Relaxed crystal structures

Nb2WO8 (Pmmn), relaxed in r2SCAN:
{"group": "Pmmn", "origin": 2, "cell": {"a": 20.474, "b": 3.785, "c": 3.971}, "sites": [["W", "2a", 0.25, 0.25, 0.9331], ["Nb", "4f", 0.0664, 0.25, 0.0672], ["O", "2a", 0.25, 0.25, 0.4944], ["O", "2b", 0.25, 0.75, -0.0121], ["O", "4f", 0.1585, 0.25, 0.0073], ["O", "4f", 0.9596, 0.25, -0.0048], ["O", "4f", 0.0655, 0.25, 0.515]]}

CsNb3O8 (Cmcm), relaxed in r2SCAN:
{"group": "Cmcm", "cell": {"a": 3.812, "b": 22.57, "c": 9.165}, "sites": [["Cs", "4c", 0, 0.5109, 0.25], ["Nb", "4c", 0, 0.2556, 0.25], ["Nb", "8f", 0, 0.8597, 0.4381], ["O", "8f", 0, 0.205, 0.4038], ["O", "8f", 0, 0.3352, 0.4052], ["O", "4c", 0, 0.7804, 0.25], ["O", "4c", 0, 0.9004, 0.25], ["O", "8f", 0, 0.9225, 0.5489]]}

CsNb5O13 (P21/m), relaxed in r2SCAN:
{"group": "P2_1/m", "cell": {"a": 15.28, "b": 3.814, "c": 11.186, "beta": 112.01}, "sites": [["Cs", "2e", 0.3314, 0.25, 0.4884], ["Nb", "2e", 0.8744, 0.25, 0.057], ["Nb", "2e", 0.0644, 0.75, 0.2489], ["Nb", "2e", 0.8659, 0.75, 0.3141], ["Nb", "2e", 0.4038, 0.25, 0.9045], ["Nb", "2e", 0.3906, 0.75, 0.153], ["O", "2e", 0.915, 0.25, 0.9262], ["O", "2e", 0.7426, 0.25, 0.9623], ["O", "2e", 0.0228, 0.25, 0.1973], ["O", "2e", 0.8546, 0.25, 0.2483], ["O", "2e", 0.891, 0.75, 0.1062], ["O", "2e", 1.0001, 0.75, 0.3676], ["O", "2e", 0.1837, 0.75, 0.3437], ["O", "2e", 0.8425, 0.75, 0.453], ["O", "2e", 0.2827, 0.25, 0.8066], ["O", "2e", 0.3976, 0.25, 0.0987], ["O", "2e", 0.4308, 0.75, 0.9593], ["O", "2e", 0.5364, 0.75, 0.2121], ["O", "2e", 0.3886, 0.75, 0.3069]]}

CsNb5O13 (C2/m), relaxed in r2SCAN:
{"group": "C2/m", "cell": {"a": 35.77, "b": 3.773, "c": 8.941, "beta": 99.71}, "sites": [["Cs", "4i", 0.0053, 0, 0.7706], ["Nb", "4i", 0.2453, 0, 0.7591], ["Nb", "4i", 0.6818, 0, 0.5081], ["Nb", "4i", 0.6753, 0, 0.8865], ["Nb", "4i", 0.5891, 0, 0.5198], ["Nb", "4i", 0.5922, 0, 0.1337], ["O", "4i", 0.2766, 0, 0.6184], ["O", "4i", 0.2795, 0, 0.9324], ["O", "4i", 0.1966, 0, 0.5576], ["O", "4i", 0.1925, 0, 0.869], ["O", "4i", 0.7281, 0, 0.7436], ["O", "4i", 0.6505, 0, 0.6757], ["O", "4i", 0.643, 0, 0.3612], ["O", "4i", 0.6369, 0, -0.0152], ["O", "4i", 0.5663, 0, 0.3109], ["O", "4i", 0.5495, 0, 0.6099], ["O", "4i", 0.5512, 0, 0.9966], ["O", "4i", 0.103, 0, 0.5372], ["O", "4i", 0.1056, 0, 0.1448]]}

RbNb5O13 (Immm), relaxed in r2SCAN:
{"group": "Immm", "cell": {"a": 3.795, "b": 8.981, "c": 70.899}, "sites": [["Rb", "4j", 0.5, 0, 0.6684], ["Rb", "4i", 0, 0, 0.1763], ["Nb", "4i", 0, 0, 0.0207], ["Nb", "8l", 0, 0.3108, 0.0592], ["Nb", "4i", 0, 0, 0.5925], ["Nb", "4i", 0, 0, 0.0969], ["Nb", "8l", 0, 0.6905, 0.6303], ["Nb", "8l", 0, 0.8092, 0.7145], ["Nb", "4j", 0.5, 0, 0.7478], ["O", "4j", 0.5, 0, 0.0255], ["O", "4g", 0, 0.1378, 0], ["O", "8l", 0, 0.1808, 0.0405], ["O", "4j", 0.5, 0, 0.5467], ["O", "8l", 0, 0.8422, 0.5672], ["O", "4j", 0.5, 0, 0.5843], ["O", "8l", 0, 0.8446, 0.6088], ["O", "8l", 0, 0.1574, 0.0809], ["O", "4j", 0.5, 0, 0.1051], ["O", "8l", 0, 0.1571, 0.1225], ["O", "4j", 0.5, 0, 0.1437], ["O", "8l", 0, 0.8095, 0.6497], ["O", "8l", 0, 0.6904, 0.695], ["O", "4i", 0, 0, 0.7011], ["O", "8l", 0, 0.3428, 0.2222], ["O", "4i", 0, 0, 0.7396], ["O", "8l", 0, 0.3443, 0.264]]}

Nb3VO10 (Imm2), relaxed in r2SCAN:
{"group": "Imm2", "cell": {"a": 8.649, "b": 26.191, "c": 3.808}, "sites": [["Nb", "4d", 0, 0.2416, 0], ["Nb", "8e", 0.1946, 0.1521, 0.5001], ["V", "4d", 0, 0.4494, 0.0949], ["O", "4c", 0.3619, 0, 0.543], ["O", "4d", 0, 0.1168, 0.5001], ["O", "4d", 0, 0.2189, 0.5], ["O", "4d", 0, 0.4416, 0.5133], ["O", "8e", 0.1604, 0.2857, 0.9999], ["O", "8e", 0.1626, 0.1726, 0], ["O", "8e", 0.1637, 0.3967, 0.0063]]}

Nb3VO10 (C2/m), relaxed in r2SCAN:
{"group": "C2/m", "cell": {"a": 28.086, "b": 3.702, "c": 8.776, "beta": 109.82}, "sites": [["V", "4i", 0.0509, 0, 0.0207], ["Nb", "4i", 0.1517, 0, 0.4486], ["Nb", "4i", 0.1514, 0, 0.8344], ["Nb", "4i", 0.7442, 0, 0.7444], ["O", "4i", 0.558, 0, 0.0398], ["O", "4i", 0.0027, 0, 0.1389], ["O", "4i", 0.1035, 0, 0.2597], ["O", "4i", 0.1016, 0, 0.9198], ["O", "4i", 0.1171, 0, 0.6076], ["O", "4i", 0.6745, 0, 0.5091], ["O", "4i", 0.674, 0, 0.829], ["O", "4i", 0.2192, 0, 0.7211], ["O", "4i", 0.2129, 0, 0.3685], ["O", "4i", 0.2119, 0, 0.0505]]}

SnNb6O16 (C2/c), relaxed in r2SCAN:
{"group": "C2/c", "cell": {"a": 42.232, "b": 4.893, "c": 5.581, "beta": 96.97}, "sites": [["Sn", "4e", 0, 0.2731, 0.25], ["Nb", "8f", 0.2824, 0.2577, 0.344], ["Nb", "8f", 0.3653, 0.2578, 0.5789], ["Nb", "8f", 0.4305, 0.2409, 0.2724], ["O", "8f", 0.2632, 0.4302, 0.6657], ["O", "8f", 0.2914, 0.0545, 0.0923], ["O", "8f", 0.3238, 0.395, 0.4617], ["O", "8f", 0.3848, 0.4336, 0.2603], ["O", "8f", 0.3562, 0.0523, 0.8287], ["O", "8f", 0.4107, 0.0659, 0.5857], ["O", "8f", 0.4411, 0.4565, 1.0248], ["O", "8f", 0.4702, 0.0819, 0.3848]]}

GeNb6O16 (C2/c), relaxed in r2SCAN:
{"group": "C2/c", "cell": {"a": 41.841, "b": 4.891, "c": 5.568, "beta": 96.65}, "sites": [["Ge", "4e", 0, 0.3179, 0.25], ["Nb", "8f", 0.2827, 0.2581, 0.3432], ["Nb", "8f", 0.3663, 0.2574, 0.5754], ["Nb", "8f", 0.432, 0.2432, 0.2661], ["O", "8f", 0.2633, 0.4296, 0.6655], ["O", "8f", 0.2918, 0.055, 0.0902], ["O", "8f", 0.3245, 0.3951, 0.4594], ["O", "8f", 0.386, 0.4323, 0.2553], ["O", "8f", 0.3571, 0.0536, 0.8272], ["O", "8f", 0.4121, 0.0661, 0.5816], ["O", "8f", 0.4424, 0.4548, 0.0165], ["O", "8f", 0.4724, 0.0814, 0.3769]]}

RbNb5O13 (Pbcm), relaxed in r2SCAN:
{"group": "Pbcm", "cell": {"a": 5.703, "b": 10.787, "c": 17.01}, "sites": [["Rb", "4d", 0.2075, 0.1732, 0.25], ["Nb", "4c", 0.3253, 0.25, 0], ["Nb", "8e", 0.1702, 0.5648, 0.0749], ["Nb", "8e", 0.3399, 0.6325, 0.6371], ["O", "4d", 0.3601, 0.8487, 0.25], ["O", "8e", 0.0875, 0.5197, 0.6335], ["O", "8e", 0.1299, 0.1074, 0.5031], ["O", "8e", 0.132, 0.717, 0.1253], ["O", "8e", 0.3563, 0.6226, 0.5127], ["O", "8e", 0.4086, 0.2485, 0.1086], ["O", "8e", 0.4097, 0.0052, 0.6351]]}

RbNb5O13 (P2/c), relaxed in r2SCAN:
{"group": "P2/c", "cell": {"a": 8.613, "b": 5.799, "c": 10.735, "beta": 102.67}, "sites": [["Rb", "2f", 0.5, 0.8524, 0.25], ["Nb", "2e", 0, 0.674, 0.25], ["Nb", "4g", 0.1511, 0.1559, 0.4536], ["Nb", "4g", 0.2734, 0.3546, 0.1709], ["O", "2f", 0.5, 0.3587, 0.25], ["O", "4g", 0.2692, 0.0936, 0.0643], ["O", "4g", 0.0055, 0.1261, 0.6103], ["O", "4g", 0.2485, 0.1336, 0.3204], ["O", "4g", 0.0244, 0.3577, 0.1243], ["O", "4g", 0.2184, 0.4103, 0.789], ["O", "4g", 0.2749, 0.3949, 0.5527]]}

Rb4Nb19O49 (Immm), relaxed in r2SCAN:
{"group": "Immm", "cell": {"a": 3.813, "b": 8.884, "c": 65.02}, "sites": [["Rb", "4j", 0.5, 0, 0.6612], ["Rb", "4i", 0, 0, 0.1692], ["Nb", "2a", 0, 0, 0], ["Nb", "8l", 0, 0.3087, 0.0415], ["Nb", "4i", 0, 0, 0.5773], ["Nb", "4i", 0, 0, 0.083], ["Nb", "8l", 0, 0.6919, 0.619], ["Nb", "8l", 0, 0.8077, 0.7112], ["Nb", "4j", 0.5, 0, 0.7471], ["O", "2b", 0, 0.5, 0.5], ["O", "8l", 0, 0.1681, 0.0215], ["O", "4j", 0.5, 0, 0.5275], ["O", "8l", 0, 0.841, 0.5495], ["O", "4j", 0.5, 0, 0.5682], ["O", "8l", 0, 0.8438, 0.5951], ["O", "8l", 0, 0.1583, 0.0653], ["O", "4j", 0.5, 0, 0.0917], ["O", "8l", 0, 0.1586, 0.1108], ["O", "4j", 0.5, 0, 0.1337], ["O", "8l", 0, 0.813, 0.6401], ["O", "8l", 0, 0.6873, 0.69], ["O", "4i", 0, 0, 0.6965], ["O", "8l", 0, 0.3416, 0.2194], ["O", "4i", 0, 0, 0.7384], ["O", "8l", 0, 0.3434, 0.265]]}

Rb4TiNb18O49 (Immm), relaxed in r2SCAN:
{"group": "Immm", "cell": {"a": 3.792, "b": 8.874, "c": 65.067}, "sites": [["Rb", "4j", 0.5, 0, 0.6608], ["Rb", "4i", 0, 0, 0.1688], ["Ti", "2a", 0, 0, 0], ["Nb", "8l", 0, 0.3078, 0.0406], ["Nb", "4i", 0, 0, 0.5769], ["Nb", "4i", 0, 0, 0.0823], ["Nb", "8l", 0, 0.6923, 0.6186], ["Nb", "8l", 0, 0.8075, 0.711], ["Nb", "4j", 0.5, 0, 0.7473], ["O", "2b", 0, 0.5, 0.5], ["O", "8l", 0, 0.1685, 0.0211], ["O", "4j", 0.5, 0, 0.5268], ["O", "8l", 0, 0.8404, 0.5492], ["O", "4j", 0.5, 0, 0.5677], ["O", "8l", 0, 0.8438, 0.5947], ["O", "8l", 0, 0.1592, 0.0649], ["O", "4j", 0.5, 0, 0.0913], ["O", "8l", 0, 0.1586, 0.1103], ["O", "4j", 0.5, 0, 0.1333], ["O", "8l", 0, 0.8131, 0.6398], ["O", "8l", 0, 0.6868, 0.6898], ["O", "4i", 0, 0, 0.6963], ["O", "8l", 0, 0.3414, 0.2194], ["O", "4i", 0, 0, 0.7383], ["O", "8l", 0, 0.3434, 0.2651]]}

GeNb6O16 (Cc), relaxed in r2SCAN:
{"group": "Cc", "cell": {"a": 41.874, "b": 4.887, "c": 5.575, "beta": 96.52}, "sites": [["Ge", "4a", 0.4978, 0.8129, 0.1995], ["Nb", "4a", 0.2821, 0.2575, 0.3405], ["Nb", "4a", 0.7167, 0.2582, 0.155], ["Nb", "4a", 0.3656, 0.2576, 0.5703], ["Nb", "4a", 0.6332, 0.2566, 0.9252], ["Nb", "4a", 0.4312, 0.2439, 0.2583], ["Nb", "4a", 0.5675, 0.2428, 0.2319], ["O", "4a", 0.2634, 0.4301, 0.6654], ["O", "4a", 0.7369, 0.4295, 0.8352], ["O", "4a", 0.2919, 0.0552, 0.0903], ["O", "4a", 0.7084, 0.0543, 0.4107], ["O", "4a", 0.3245, 0.3953, 0.4589], ["O", "4a", 0.6755, 0.3953, 0.0437], ["O", "4a", 0.386, 0.432, 0.2528], ["O", "4a", 0.6142, 0.433, 0.2479], ["O", "4a", 0.3571, 0.0529, 0.8247], ["O", "4a", 0.6432, 0.0539, 0.6763], ["O", "4a", 0.4121, 0.0656, 0.5781], ["O", "4a", 0.5882, 0.0659, 0.9225], ["O", "4a", 0.4423, 0.4553, 0.0123], ["O", "4a", 0.5576, 0.4557, 0.4849], ["O", "4a", 0.4722, 0.0795, 0.3771], ["O", "4a", 0.5279, 0.0785, 0.1374]]}

GeNb6O16 (P-1), relaxed in r2SCAN:
{"group": "P-1", "cell": {"a": 21.063, "b": 4.888, "c": 5.574, "alpha": 89.95, "beta": 96.57, "gamma": 83.54}, "sites": [["Ge", "2i", 0.9953, 0.3166, 0.227], ["Nb", "2i", 0.5653, 0.9758, 0.3425], ["Nb", "2i", 0.5656, 0.4597, 0.8432], ["Nb", "2i", 0.7322, 0.8933, 0.5735], ["Nb", "2i", 0.7328, 0.3783, 0.0754], ["Nb", "2i", 0.8642, 0.8112, 0.2664], ["Nb", "2i", 0.8636, 0.3252, 0.7642], ["O", "2i", 0.5265, 0.1668, 0.6654], ["O", "2i", 0.5265, 0.3071, 0.165], ["O", "2i", 0.5836, 0.7639, 0.0903], ["O", "2i", 0.5834, 0.6545, 0.5902], ["O", "2i", 0.6489, 0.0727, 0.4594], ["O", "2i", 0.6491, 0.2822, 0.9583], ["O", "2i", 0.7714, 0.0497, 0.2548], ["O", "2i", 0.7724, 0.1839, 0.7541], ["O", "2i", 0.7139, 0.6985, 0.8251], ["O", "2i", 0.7141, 0.5917, 0.3267], ["O", "2i", 0.8246, 0.6558, 0.5811], ["O", "2i", 0.8235, 0.5255, 0.0792], ["O", "2i", 0.8846, 0.017, 0.0168], ["O", "2i", 0.8849, 0.105, 0.516], ["O", "2i", 0.9433, 0.6042, 0.3641], ["O", "2i", 0.9458, 0.4422, 0.8844]]}
